Relaxed structures from a DFT study of these cases:
- bis(ethylbenzene)molybdenum adsorbed on amorphous Ta2O5 with 4.7 OH per nm²
- the reaction O-H* + Mo(PhEt)2 → O-Mo(PhEt)(PhEt·H)* (Mo(PhEt)2 = bis(ethylbenzene)molybdenum) on amorphous Ta2O5 with 4.7 OH per nm²
- the reaction Mo(PhEt)2 → Mo(PhEt)* + PhEt (Mo(PhEt)2 = bis(ethylbenzene)molybdenum) on amorphous Ta2O5 with 4.7 OH per nm²

They can include metastable forms and reference structures, such as a clean host or a free molecule. Learned potentials proposed many of the starting structures, and made any amorphous part.

A slab (C8H22MoO66Ta24), relaxed in r2SCAN+rVV10 with the first 49 atoms held:
121
Lattice="11.1278 0 0 -0.443 11.4116 0 0 0 35" pbc="T T F"
H 3.724 9.519 6
H 2.882 7.387 6.176
O 2.842 9.295 6.318
O 2.924 6.495 6.567
H 0.595 9.244 6.573
H 1.854 0.684 7.546
O 0.745 9.534 7.479
H 6.773 5.905 7.679
O 9.882 7.999 7.74
O 7.698 6.181 7.752
O 4.599 10.291 7.785
O 2.536 0.328 8.125
O 4.84 5.154 8.054
Ta 2.679 9.712 8.248
Ta 3.183 6.081 8.387
O 7.596 0.341 8.471
O 9.711 10.951 8.577
H 5.228 4.593 8.747
O 1.61 5.16 8.701
O 10.525 2.332 8.774
O 10.202 5.142 8.752
Ta 9.133 6.652 8.841
O 3.209 7.957 8.753
Ta 5.841 0.005 9.033
O 1.934 2.64 8.963
Ta 10.502 9.309 9.037
O 4.866 1.625 9.154
Ta 9.224 1.087 9.33
Ta 0.371 3.85 9.551
O 7.918 2.576 9.663
O 1.227 9.525 9.707
Ta 3.028 1.444 9.814
O 8.508 8.423 9.819
O 3.427 10.754 9.916
O -0.254 7.551 10.129
O 3.652 5.793 10.381
O 8.093 5.995 10.474
O 5.946 4.169 10.618
O 5.814 10.594 10.649
Ta 7.89 4.029 10.814
O 9.86 3.814 10.904
O 9.649 0.663 11.041
O 5.704 8.032 10.97
O 10.435 9.963 11.014
O 1.763 1.004 11.234
O 3.557 2.826 11.165
O 1.224 3.877 11.188
Ta 7.494 7.897 11.373
O 2.809 8.551 11.393
Ta 0.816 8.416 11.547
Ta 4.323 4.613 11.552
Ta 4.37 9.535 11.606
Ta -0.197 11.395 12.22
O 1.232 6.748 12.405
O 7.705 9.393 12.491
O 3.783 11.257 12.487
O -0.048 2.023 12.565
O 8.005 3.505 12.585
Ta 1.947 2.715 12.712
O 10.214 8.085 12.723
O 0.987 9.965 12.73
O 2.909 4.618 12.933
O 5.372 5.512 12.893
Ta 10.032 3.577 12.977
O 9.971 5.417 12.989
O 7.707 6.813 12.998
O 4.816 9.083 13.353
O 1.655 0.863 13.709
O 3.536 2.341 13.744
O 9.705 11.103 13.707
O 0.787 3.907 13.852
Ta 1.726 5.82 14.028
Ta 3.52 0.413 14.075
Ta 9.657 6.997 14.081
Ta 8.215 10.131 14.188
Ta 6.498 5.948 14.322
O 2.947 7.235 14.299
O 6.686 11.244 14.298
O 9.382 3.153 14.748
O 0.14 6.62 14.945
O 8.693 8.47 14.984
Ta 4.039 8.515 15.123
O 2.843 10.165 15.052
O 8.336 5.668 15.161
O 5.689 7.276 15.228
O 6.286 4.278 15.269
O 4.867 0.846 15.464
H 0.736 0.853 15.791
O 2.447 5.205 15.767
Ta 8.006 3.747 15.881
Ta 6.527 0.312 16.106
H 2.321 4.304 16.077
H -0.311 9.975 16.172
O 8.015 10.721 16.193
O 7.38 2.012 16.305
O 5.228 9.786 16.361
H 2.092 1.584 16.649
C 1.141 1.045 16.785
H 3.232 6.764 16.895
O 3.572 7.677 16.912
H 8.406 10.245 16.932
H 0.023 2.89 17.022
Mo 2.435 9.472 17.045
C 0.317 9.954 17.055
H 5.503 9.395 17.2
H 0.043 7.81 17.411
C 0.166 1.943 17.55
C 0.957 11.157 17.49
H 10.318 1.46 17.637
O 8.545 4.25 17.621
C 0.537 8.712 17.747
H 8.839 5.126 17.883
O 6.471 0.119 18.041
C 1.967 11.07 18.482
H 6.96 0.723 18.605
H 0.527 2.159 18.557
H 2.992 0.537 18.735
C 1.404 8.697 18.88
C 2.19 9.832 19.194
H 1.649 7.747 19.34
H 2.947 9.782 19.966

A slab (C8H22MoO66Ta24), relaxed in r2SCAN+rVV10 with the first 49 atoms held:
121
Lattice="11.1278 0 0 -0.443 11.4116 0 0 0 35" pbc="T T F"
H 3.724 9.519 6
H 2.882 7.387 6.176
O 2.842 9.295 6.318
O 2.924 6.495 6.567
H 0.595 9.244 6.573
H 1.854 0.684 7.546
O 0.745 9.534 7.479
H 6.773 5.905 7.679
O 9.882 7.999 7.74
O 7.698 6.181 7.752
O 4.599 10.292 7.785
O 2.536 0.328 8.125
O 4.84 5.154 8.054
Ta 2.679 9.712 8.248
Ta 3.183 6.081 8.387
O 7.596 0.341 8.471
O 9.711 10.951 8.577
H 5.228 4.592 8.747
O 1.61 5.16 8.701
O 10.525 2.332 8.774
O 10.202 5.142 8.752
Ta 9.133 6.652 8.841
O 3.209 7.957 8.753
Ta 5.841 0.005 9.033
O 1.934 2.64 8.963
Ta 10.502 9.309 9.037
O 4.866 1.625 9.154
Ta 9.224 1.087 9.33
Ta 0.372 3.85 9.551
O 7.918 2.576 9.663
O 1.227 9.526 9.707
Ta 3.028 1.444 9.814
O 8.508 8.423 9.819
O 3.427 10.754 9.916
O -0.254 7.551 10.129
O 3.652 5.792 10.381
O 8.093 5.994 10.474
O 5.946 4.169 10.618
O 5.814 10.594 10.649
Ta 7.89 4.029 10.814
O 9.86 3.814 10.904
O 9.649 0.663 11.041
O 5.704 8.032 10.97
O 10.435 9.963 11.014
O 1.763 1.004 11.234
O 3.557 2.826 11.165
O 1.224 3.877 11.188
Ta 7.494 7.897 11.373
O 2.809 8.551 11.393
Ta 0.816 8.415 11.548
Ta 4.324 4.613 11.552
Ta 4.37 9.537 11.606
Ta -0.197 11.395 12.22
O 1.233 6.744 12.401
O 7.706 9.392 12.491
O 3.783 11.26 12.487
O -0.048 2.022 12.565
O 8.004 3.505 12.585
Ta 1.946 2.715 12.712
O 10.218 8.085 12.726
O 0.988 9.965 12.729
O 2.909 4.619 12.932
O 5.373 5.511 12.893
Ta 10.032 3.577 12.977
O 9.97 5.418 12.987
O 7.708 6.813 12.999
O 4.815 9.086 13.353
O 1.656 0.864 13.709
O 3.533 2.344 13.748
O 9.707 11.102 13.707
O 0.786 3.908 13.849
Ta 1.728 5.822 14.027
Ta 3.522 0.415 14.075
Ta 9.659 6.996 14.082
Ta 8.217 10.13 14.188
Ta 6.499 5.948 14.322
O 2.935 7.25 14.3
O 6.689 11.243 14.298
O 9.382 3.155 14.748
O 0.141 6.613 14.946
O 8.695 8.468 14.985
Ta 4.039 8.518 15.124
O 2.843 10.171 15.056
O 8.337 5.669 15.162
O 5.685 7.275 15.226
O 6.287 4.279 15.271
O 4.87 0.849 15.463
H 0.825 0.893 15.802
O 2.467 5.199 15.755
Ta 8.008 3.748 15.882
H 2.416 4.28 16.031
Ta 6.529 0.312 16.106
H -0.301 10.022 16.17
O 8.018 10.721 16.193
O 7.383 2.012 16.306
O 5.231 9.788 16.361
H 2.131 1.618 16.742
C 1.181 1.069 16.818
H 3.239 6.765 16.896
O 3.573 7.679 16.913
H 8.409 10.247 16.932
H 0.037 2.9 17.043
Mo 2.435 9.473 17.048
C 0.322 9.98 17.057
H 5.501 9.4 17.203
H 0.033 7.83 17.369
C 0.156 1.939 17.55
C 0.977 11.169 17.509
H 10.308 1.446 17.565
O 8.547 4.251 17.622
C 0.525 8.725 17.729
H 8.844 5.126 17.884
O 6.474 0.121 18.041
C 1.982 11.056 18.503
H 6.964 0.725 18.604
H 0.455 2.127 18.583
H 3.023 0.509 18.765
C 1.388 8.684 18.866
C 2.182 9.807 19.202
H 1.626 7.724 19.309
H 2.932 9.738 19.978

A slab (C16H32MoO66Ta24), relaxed in r2SCAN+rVV10 with the first 49 atoms held:
139
Lattice="11.1278 0 0 -0.443 11.4116 0 0 0 35" pbc="T T F"
H 3.724 9.519 6
H 2.882 7.387 6.176
O 2.842 9.295 6.318
O 2.924 6.495 6.567
H 0.595 9.244 6.573
H 1.854 0.684 7.546
O 0.745 9.534 7.479
H 6.773 5.905 7.679
O 9.882 7.999 7.74
O 7.698 6.181 7.752
O 4.599 10.292 7.785
O 2.536 0.328 8.125
O 4.84 5.154 8.054
Ta 2.679 9.712 8.248
Ta 3.183 6.081 8.387
O 7.596 0.341 8.471
O 9.711 10.951 8.577
H 5.228 4.592 8.747
O 1.61 5.16 8.701
O 10.525 2.332 8.774
O 10.202 5.142 8.752
Ta 9.133 6.652 8.841
O 3.209 7.957 8.753
Ta 5.841 0.005 9.033
O 1.934 2.64 8.963
Ta 10.502 9.309 9.037
O 4.866 1.625 9.154
Ta 9.224 1.087 9.33
Ta 0.372 3.85 9.551
O 7.918 2.576 9.663
O 1.227 9.526 9.707
Ta 3.028 1.444 9.814
O 8.508 8.423 9.819
O 3.427 10.754 9.916
O -0.254 7.551 10.128
O 3.652 5.792 10.381
O 8.093 5.994 10.474
O 5.946 4.169 10.618
O 5.814 10.594 10.649
Ta 7.89 4.029 10.814
O 9.86 3.814 10.904
O 9.649 0.663 11.041
O 5.704 8.032 10.97
O 10.435 9.963 11.014
O 1.763 1.004 11.234
O 3.557 2.826 11.165
O 1.224 3.877 11.188
Ta 7.494 7.897 11.373
O 2.809 8.551 11.393
Ta 4.329 4.606 11.545
Ta 0.828 8.486 11.513
Ta 4.393 9.514 11.64
Ta 0.218 0.013 12.229
O 1.256 6.73 12.322
O 7.725 9.387 12.482
O 3.766 11.211 12.503
O -0.043 2.037 12.555
O 8.014 3.548 12.599
Ta 1.971 2.693 12.722
O 10.286 8.083 12.748
O 1.003 10.004 12.709
O 5.399 5.493 12.865
Ta 10.045 3.591 12.978
O 2.935 4.59 12.966
O 10.04 5.43 12.995
O 7.747 6.812 12.995
O 4.837 8.995 13.343
O 3.554 2.262 13.681
O 9.678 11.11 13.685
O 1.602 0.864 13.767
O 0.816 3.903 13.875
Ta 1.662 5.845 13.868
Ta 3.45 0.315 14.088
Ta 9.652 7.021 14.093
Ta 8.176 10.161 14.192
O 6.674 11.283 14.242
Ta 6.518 5.912 14.306
O 2.982 7.05 14.366
O 9.408 3.122 14.736
O 0.169 6.625 14.928
O 2.87 10.013 14.939
O 8.681 8.483 14.973
O 8.364 5.644 15.148
O 5.642 7.176 15.215
Ta 3.996 8.47 15.207
O 6.289 4.278 15.291
O 4.777 0.772 15.465
Ta 8.026 3.714 15.866
O 2.338 5.152 15.967
Ta 6.474 0.286 16.08
O 5.458 9.691 16.092
O 7.342 2.01 16.244
O 8.029 10.794 16.176
H 1.723 4.687 16.545
H 2.7 5.909 16.466
H 0.534 9.349 16.736
O 3.599 7.993 16.916
H 8.388 10.293 16.915
H 5.507 9.315 17.014
H 0.388 6.681 17.246
H 2.119 11.183 17.243
H 9.597 8.232 17.42
H 6.33 6.635 17.522
O 8.638 4.175 17.595
C 1.1 9.343 17.661
H 4.742 4.822 17.754
C 1.998 10.365 17.945
O 6.262 0.096 17.962
H 9.141 6.627 17.987
C 0.125 7.089 18.228
C 9.778 7.488 18.199
H 7.12 8.88 18.217
H 8.524 3.638 18.384
H 5.417 10.758 18.448
C 6.042 7.018 18.496
C 1.028 8.25 18.536
C 4.667 4.909 18.844
C 6.395 8.348 18.824
Mo 4.156 8.259 18.902
H 0.279 6.3 18.97
H 5.249 2.821 19.122
H 3.612 4.764 19.106
C 2.774 10.368 19.108
H 9.469 7.915 19.156
H 6.566 3.989 19.308
C 5.097 6.288 19.256
H 3.37 11.244 19.34
C 5.506 3.811 19.502
C 1.781 8.249 19.716
C 5.937 8.914 20.07
C 2.616 9.345 20.093
H 1.623 7.443 20.426
H 6.271 9.899 20.377
C 4.678 6.861 20.512
H 5.371 3.812 20.586
C 5.186 8.105 20.95
H 3.978 6.312 21.134
H 2.86 9.526 21.133
H 4.832 8.523 21.886
